Relaxed structures from a DFT study of the gas-phase protolysis Ir(MeCp)(cod) + CH3OH → Ir(CH3O)(cod) + MeCpH; MeCpH: 1-methylcyclopentadiene, cod: 1,5-cyclooctadiene

They can include metastable forms and fragments. Learned potentials proposed many of the starting structures.

The reactants' complex (15 C, 23 H, 1 Ir and 1 O atoms, singlet), relaxed in ωB97X-D3(BJ):
40
pbc="F F F"
Ir -0.372 0.237 0.725
C 0.383 -2.922 1.742
H 1.176 -3.062 0.993
H -0.561 -3.309 1.33
H 0.632 -3.523 2.631
C 0.251 -1.474 2.114
C -0.942 -0.831 2.602
H -1.905 -1.324 2.735
C -0.643 0.529 2.919
H -1.327 1.259 3.349
C 0.731 0.749 2.559
H 1.282 1.681 2.683
C 1.286 -0.498 2.106
H 2.317 -0.676 1.806
C 0.482 1.356 -0.848
H 1.533 1.604 -0.652
C -0.484 2.144 -0.124
H -0.073 2.905 0.551
C -1.864 2.492 -0.658
H -1.797 3.255 -1.456
H -2.424 2.958 0.169
C -2.619 1.243 -1.133
H -2.496 1.096 -2.218
H -3.7 1.374 -0.973
C -2.141 -0.003 -0.387
H -2.913 -0.494 0.218
C -1.111 -0.859 -0.915
H -1.196 -1.928 -0.68
C -0.411 -0.575 -2.237
H 0.386 -1.322 -2.362
H -1.11 -0.722 -3.082
C 0.203 0.834 -2.261
H -0.453 1.545 -2.788
H 1.143 0.822 -2.836
C 3.449 -0.667 -1.045
H 4.34 -1.269 -1.281
H 3.213 -0.041 -1.925
H 3.703 0.005 -0.203
O 2.4 -1.558 -0.723
H 1.631 -1.031 -0.445
